Relaxed structures: Pm-3m CsBr(110) on R-3m Cs2O(0001)

6 cells of CsBr(110) on 10 of Cs2O(0001), with [1-11] along [10-10]; the film is strained by −0.7% and −2.7% in the plane and +1.2% along its normal. The learned potential PET-MAD placed the film on the substrate, for up to three pairs of terminations. DFT then relaxed up to 6 Å on each side of the interface, with the rest of the substrate held and the rest of the film rigid, and the same atoms of each slab alone.

The interface (36 Br, 96 Cs and 30 O atoms), relaxed in r2SCAN+rVV10:
162
Lattice="0 7.1961 0 -20.7733 0 0 0 0 48" pbc="T T F"
Cs -20.768 0.002 6.693
Cs -16.613 0.002 6.693
Cs -12.458 0.002 6.693
Cs -8.304 0.002 6.693
Cs -4.149 0.002 6.693
Cs -18.691 3.6 6.693
Cs -14.536 3.6 6.693
Cs -10.381 3.6 6.693
Cs -6.226 3.6 6.693
Cs -2.072 3.6 6.693
O -16.62 2.414 8.244
O -12.465 2.414 8.244
O -8.311 2.414 8.244
O -4.156 2.414 8.244
O -0.001 2.414 8.244
O -18.697 6.012 8.244
O -14.543 6.012 8.244
O -10.388 6.012 8.244
O -6.233 6.012 8.244
O -2.079 6.012 8.244
Cs -18.689 1.201 9.711
Cs -14.534 1.201 9.711
Cs -10.379 1.201 9.711
Cs -6.225 1.201 9.711
Cs -2.07 1.201 9.711
Cs -20.766 4.799 9.711
Cs -16.611 4.799 9.711
Cs -12.457 4.799 9.711
Cs -8.302 4.799 9.711
Cs -4.147 4.799 9.711
Cs -16.619 2.399 13.025
Cs -12.464 2.399 13.025
Cs -8.309 2.399 13.025
Cs -4.155 2.399 13.025
Cs 0 2.399 13.025
Cs -18.696 5.997 13.025
Cs -14.541 5.997 13.025
Cs -10.387 5.997 13.025
Cs -6.232 5.997 13.025
Cs -2.077 5.997 13.025
O -18.696 1.199 14.542
O -14.541 1.199 14.542
O -10.387 1.199 14.542
O -6.232 1.199 14.542
O -2.077 1.199 14.542
O -16.619 4.797 14.542
O -12.464 4.797 14.542
O -8.309 4.797 14.542
O -4.155 4.797 14.542
O 0 4.797 14.542
Cs -16.619 0 16.059
Cs -12.464 0 16.059
Cs -8.309 0 16.059
Cs -4.155 0 16.059
Cs 0 0 16.059
Cs -18.696 3.598 16.059
Cs -14.541 3.598 16.059
Cs -10.387 3.598 16.059
Cs -6.232 3.598 16.059
Cs -2.077 3.598 16.059
Cs -0.044 4.814 19.34
Cs -18.684 1.158 19.377
Cs -14.584 1.241 19.384
Cs -10.35 1.194 19.394
Cs -6.259 1.205 19.353
Cs -2.061 1.198 19.383
Cs -16.569 4.78 19.42
Cs -12.507 4.789 19.379
Cs -8.305 4.825 19.37
Cs -4.125 4.78 19.387
O -12.497 0.045 20.798
O -4.182 0.014 20.808
O -18.727 3.602 20.775
O -10.418 3.609 20.813
O -6.233 3.612 20.841
O -2.045 3.584 20.913
O -20.767 7.185 20.89
O -16.625 7.166 20.902
O -8.243 7.175 20.945
O -14.511 3.581 21.005
Cs -20.726 2.439 22.348
Cs -4.177 2.331 22.373
Cs -16.643 2.365 22.437
Cs -12.463 2.382 22.389
Cs -8.285 2.451 22.38
Cs -18.744 5.906 22.361
Cs -10.415 5.968 22.361
Cs -6.179 5.991 22.372
Cs -2.06 6.014 22.425
Cs -14.505 6.096 22.405
Br -4.037 0.609 25.944
Br -14.409 0.652 25.945
Br -17.91 3.062 26.005
Br -7.468 3.063 26.035
Cs -14.427 4.216 25.982
Cs -4.025 4.233 26.002
Br -0.544 5.402 25.975
Cs -7.518 6.651 26.045
Cs -10.931 1.816 26.059
Cs -0.589 1.8 26.11
Br -10.976 5.401 26.051
Cs -17.853 6.671 26.084
Br -9.222 0.633 29.041
Cs -16.139 1.843 29.033
Cs -5.754 1.833 29.034
Br -12.693 3.026 29.021
Br -2.308 3.026 29.032
Cs -19.608 4.232 29.042
Br -16.139 5.434 29.023
Br -5.755 5.435 29.02
Cs -12.695 6.626 29.035
Cs -2.305 6.614 29.03
Br -19.608 0.631 29.051
Cs -9.222 4.232 29.057
Br -14.416 0.632 32.082
Br -4.029 0.632 32.082
Cs -10.954 1.831 32.082
Cs -0.567 1.831 32.082
Br -17.878 3.031 32.082
Br -7.492 3.031 32.082
Cs -14.416 4.23 32.082
Cs -4.029 4.23 32.082
Br -10.954 5.429 32.082
Br -0.567 5.429 32.082
Cs -17.878 6.629 32.082
Cs -7.492 6.629 32.082
Br -19.609 0.632 35.138
Br -9.223 0.632 35.138
Cs -16.147 1.831 35.138
Cs -5.761 1.831 35.138
Br -12.685 3.031 35.138
Br -2.298 3.031 35.138
Cs -19.609 4.23 35.138
Cs -9.223 4.23 35.138
Br -16.147 5.429 35.138
Br -5.761 5.429 35.138
Cs -12.685 6.629 35.138
Cs -2.298 6.629 35.138
Br -14.415 0.639 38.219
Br -4.028 0.639 38.219
Cs -10.944 1.839 38.203
Cs -0.558 1.839 38.203
Br -17.877 3.038 38.219
Br -7.49 3.038 38.219
Cs -14.407 4.237 38.203
Cs -4.02 4.237 38.203
Br -10.952 5.436 38.219
Br -0.566 5.436 38.219
Cs -17.869 6.636 38.203
Cs -7.482 6.636 38.203
Br -19.61 0.631 41.273
Br -9.224 0.631 41.273
Cs -16.145 1.832 41.254
Cs -5.758 1.832 41.254
Br -12.686 3.03 41.273
Br -2.299 3.03 41.273
Cs -19.607 4.231 41.254
Cs -9.22 4.231 41.254
Br -16.148 5.429 41.273
Br -5.761 5.429 41.273
Cs -12.683 6.629 41.254
Cs -2.296 6.629 41.254

The strained slab of Pm-3m CsBr(110) alone (36 Br and 36 Cs atoms), relaxed in r2SCAN+rVV10:
72
Lattice="0 7.1961 0 -20.7733 0 0 0 0 28.8" pbc="T T F"
Br -14.418 0.632 6.731
Br -4.034 0.638 6.743
Br -17.88 3.035 6.732
Br -7.493 3.041 6.74
Br -10.96 5.43 6.743
Br -0.568 5.436 6.735
Cs -17.875 6.633 6.742
Cs -7.491 6.635 6.747
Cs -10.953 1.839 6.752
Cs -0.565 1.839 6.75
Cs -14.411 4.228 6.752
Cs -4.023 4.234 6.756
Br -19.608 0.637 9.788
Br -9.226 0.631 9.791
Cs -16.151 1.829 9.813
Cs -5.763 1.841 9.81
Br -12.688 3.025 9.796
Br -2.298 3.031 9.787
Cs -19.607 4.237 9.808
Cs -9.218 4.232 9.813
Br -16.149 5.43 9.797
Br -5.762 5.441 9.794
Cs -12.69 6.625 9.806
Cs -2.293 6.628 9.803
Br -14.418 0.635 12.878
Br -4.031 0.635 12.878
Cs -10.956 1.835 12.878
Cs -0.569 1.835 12.878
Br -17.88 3.034 12.878
Br -7.493 3.034 12.878
Cs -14.418 4.233 12.878
Cs -4.031 4.233 12.878
Br -10.956 5.433 12.878
Br -0.569 5.433 12.878
Cs -17.88 6.632 12.878
Cs -7.493 6.632 12.878
Br -19.611 0.635 15.934
Br -9.224 0.635 15.934
Cs -16.149 1.835 15.934
Cs -5.762 1.835 15.934
Br -12.687 3.034 15.934
Br -2.3 3.034 15.934
Cs -19.611 4.233 15.934
Cs -9.224 4.233 15.934
Br -16.149 5.433 15.934
Br -5.762 5.433 15.934
Cs -12.687 6.632 15.934
Cs -2.3 6.632 15.934
Br -14.416 0.642 19.015
Br -4.029 0.642 19.015
Cs -10.946 1.842 18.999
Cs -0.559 1.842 18.999
Br -17.878 3.041 19.015
Br -7.492 3.041 19.015
Cs -14.408 4.241 18.999
Cs -4.022 4.241 18.999
Br -10.954 5.44 19.015
Br -0.567 5.44 19.015
Cs -17.87 6.639 18.999
Cs -7.484 6.639 18.999
Br -19.612 0.635 22.069
Br -9.225 0.635 22.069
Cs -16.147 1.835 22.05
Cs -5.76 1.835 22.05
Br -12.688 3.033 22.069
Br -2.301 3.033 22.069
Cs -19.609 4.234 22.05
Cs -9.222 4.234 22.05
Br -16.15 5.432 22.069
Br -5.763 5.432 22.069
Cs -12.684 6.633 22.05
Cs -2.298 6.633 22.05
